Relaxed point defects in Ag2HgGeS4 (Pc)

Each is one defect in a periodic cell, named by the atoms that it adds and removes. Nearby atoms may have rearranged, and its site needn't be the most stable one. Unless it was free, the lattice is the bulk crystal's, which may come from another functional.

Cl in place of one S atom (Ag12ClGe6Hg6S23, charge +1), relaxed in r2SCAN:
48
Lattice="-6.6617 6.9279 -0.0124 -6.6932 0 -8.0434 -6.6302 -6.9279 8.0185" pbc="T T T"
Hg -10.099 2.145 -6.113
Ag -13.564 4.721 -5.885
S -5.9 -0.79 -4.048
Ge -13.364 1.268 -4.044
S -8.988 1.294 -3.958
Ag -10.004 5.944 -3.96
Ag -9.969 -1.069 -3.947
Ge -6.785 1.231 -3.891
Hg -13.539 -2.067 -2.167
Hg -6.723 -2.186 -2.06
Ag -16.84 2.223 -2.107
S -12.697 2.246 -2.143
S -6.01 2.312 -2.124
Hg -6.842 4.805 -2.052
Ag -10.224 2.182 -1.934
S -9.362 4.62 -1.863
S -9.269 -2.33 -1.849
Ag -13.398 -6.129 -0.435
S -15.852 0.741 -0.257
S -9.193 0.8 -0.077
S -12.228 -1.476 -0.008
Ge -16.726 -1.307 -0.003
Ge -10.01 -1.27 -0.033
S -5.603 -1.268 0.046
Ge -3.378 -1.262 0.013
S -2.556 0.822 -0.048
Ag -13.243 0.857 -0.019
Ag -6.631 1.067 0.054
S -5.627 5.577 0.102
Hg -9.42 -4.653 1.647
S -16.007 -2.255 1.88
S -9.296 -2.201 1.897
Hg -10.065 2.175 1.866
S -9.341 4.666 1.871
Ag -13.634 -1.723 2.012
Ag -6.758 -2.212 2.088
S -12.634 2.255 2.09
S -5.949 2.328 2.171
Cl -12.648 -4.674 2.295
S -8.888 -5.606 3.964
S -12.491 -0.806 3.999
S -5.826 -0.797 3.956
Ge -13.304 1.275 3.989
S -8.901 1.265 3.976
Ag -9.936 -1.055 4.131
S -5.95 -4.564 5.816
Ag -10.158 -4.833 5.995
S -9.329 -2.383 6.205

Cl in place of one S atom (Ag12ClGe6Hg6S23, charge -1), relaxed in r2SCAN:
48
Lattice="-6.6617 6.9279 -0.0124 -6.6932 0 -8.0434 -6.6302 -6.9279 8.0185" pbc="T T T"
S -12.251 5.565 -7.922
Hg -10.153 2.049 -5.822
Ag -13.472 4.764 -5.815
Ge -6.683 1.644 -4.173
S -5.886 -0.601 -4.08
S -12.566 -0.803 -3.97
Ge -13.388 1.272 -3.983
Ag -10.049 5.889 -3.952
Ag -9.989 -1.122 -3.949
S -8.999 1.192 -3.82
Hg -6.833 -1.961 -2.275
S -12.705 2.424 -2.201
Hg -13.424 -2.258 -1.992
Ag -16.855 2.145 -1.974
Hg -6.648 4.592 -2.026
S -6.054 2.173 -1.947
Ag -10.215 2.304 -1.941
S -9.33 -2.361 -1.77
S -9.258 4.677 -1.831
Ag -13.468 -6.154 -0.18
S -15.759 0.685 -0.183
S -9.206 0.836 -0.064
Ge -16.658 -1.353 0.047
S -5.575 -1.449 0.015
Ge -3.359 -1.267 0.033
Ge -10.05 -1.224 0.007
S -12.268 -1.055 -0.039
Ag -13.204 1.292 -0.031
S -2.617 0.839 0.065
Ag -6.648 0.85 0.156
Cl -12.161 -4.275 1.06
Hg -9.586 -4.679 1.709
S -15.938 -2.329 1.913
S -9.303 -2.161 1.916
Ag -13.479 -2.068 1.946
Hg -10.049 2.178 1.908
S -9.284 4.649 1.888
Ag -6.8 -2.07 2.127
S -6.012 2.28 2.186
S -12.627 2.359 2.179
S -8.943 -5.603 3.998
S -12.565 -0.858 3.965
Ge -13.366 1.232 3.962
S -8.933 1.262 4.045
Ag -10.001 -1.064 4.175
S -5.972 -4.717 5.824
Ag -10.211 -4.843 6.084
S -9.285 -2.402 6.221

Cl in place of one S atom (Ag12ClGe6Hg6S23, atomic moments summing to 0.7 μB), relaxed in r2SCAN:
48
Lattice="-6.6617 6.9279 -0.0124 -6.6932 0 -8.0434 -6.6302 -6.9279 8.0185" pbc="T T T"
Hg -10.452 2.256 -6.445
Ag -13.502 4.851 -5.94
S -5.672 -0.883 -4.07
Cl -9.348 1.429 -4.086
Ag -10.086 -1.171 -3.988
Ge -6.638 1.186 -4.002
Ge -13.434 1.265 -4.026
Ag -9.778 5.818 -4.029
Hg -6.759 -2.095 -2.168
S -12.78 2.29 -2.159
Hg -13.446 -2.148 -2.104
S -5.852 2.255 -2.125
Hg -6.678 4.67 -2.061
S -9.294 -2.293 -1.88
Ag -16.819 2.192 -1.939
Ag -10.343 2.284 -1.774
S -9.253 4.602 -1.835
S -15.808 0.797 -0.077
S -9.194 0.821 -0.104
Ag -6.629 0.968 -0.073
Ag -13.216 -5.833 0.031
Ge -16.666 -1.256 -0.044
S -12.248 -1.322 0.014
Ge -10.022 -1.252 -0.033
S -5.567 -1.341 0.021
Ge -3.342 -1.268 0.002
S -2.476 0.799 0.021
Ag -13.247 1.008 0.042
S -5.57 5.663 0.034
S -15.95 -2.344 1.778
S -9.285 -2.251 1.823
Hg -10.046 -4.75 1.869
Hg -10.036 2.168 1.89
S -9.293 4.675 1.87
Ag -13.456 -2.243 2.069
Ag -6.802 -2.223 2.057
S -12.594 2.295 2.148
S -6.191 2.325 2.116
S -12.555 -4.623 2.158
S -5.908 -0.798 3.943
S -8.875 -5.64 3.999
Ag -9.979 -1.05 3.985
S -12.529 -0.834 3.955
Ge -13.309 1.253 3.997
S -8.969 1.291 4.042
S -5.949 -4.635 5.865
Ag -9.983 -4.756 6.09
S -9.292 -2.291 6.13

One interstitial Cl atom (Ag12ClGe6Hg6S24, charge -1), loosely relaxed in r2SCAN:
49
Lattice="-6.6617 6.9279 -0.0124 -6.6932 0 -8.0434 -6.6302 -6.9279 8.0185" pbc="T T T"
S -12.235 5.755 -7.942
Ag -13.506 4.734 -5.972
Hg -10.079 1.811 -5.916
Ag -9.058 5.58 -4.265
S -7.809 -0.672 -4.083
Cl -4.811 -0.26 -4.11
Ge -13.396 1.319 -4.08
Ge -6.733 1.32 -4.038
S -8.732 2.473 -4.009
Ag -10.222 -0.799 -3.596
Hg -6.705 -2.099 -2.341
S -12.649 2.344 -2.23
S -5.855 2.268 -2.164
Ag -10.194 1.925 -2.077
Hg -13.449 -2.114 -1.955
Ag -16.804 2.026 -1.989
S -9.29 4.587 -1.891
Hg -6.74 4.676 -1.845
S -9.396 -2.486 -1.742
S -9.137 0.68 -0.179
S -5.624 -1.329 -0.146
Ge -3.381 -1.319 -0.079
Ge -16.617 -1.238 -0.097
S -15.802 0.834 -0.051
Ag -13.357 -5.807 -0.019
Ge -10.029 -1.377 0.029
S -2.585 0.771 -0.003
Ag -6.563 1.057 -0.015
Ag -13.26 1.153 -0.014
S -12.262 -1.194 0.109
S -15.828 -2.465 1.505
Hg -10.04 2.139 1.633
S -9.392 4.581 1.744
S -9.263 -2.279 1.912
Hg -10.084 -4.84 2
Ag -6.747 -2.123 1.978
S -12.584 -4.597 2.099
S -5.916 2.32 2.126
S -12.548 2.367 2.144
Ag -13.371 -2.141 2.216
Ag -9.926 -0.908 3.942
S -8.91 1.42 3.918
S -8.747 -5.671 4.027
S -5.916 -0.775 3.977
Ge -13.21 1.334 4.005
S -12.452 -0.761 4.091
S -5.904 -4.564 5.888
Ag -9.959 -4.708 6.035
S -9.294 -2.219 6.015
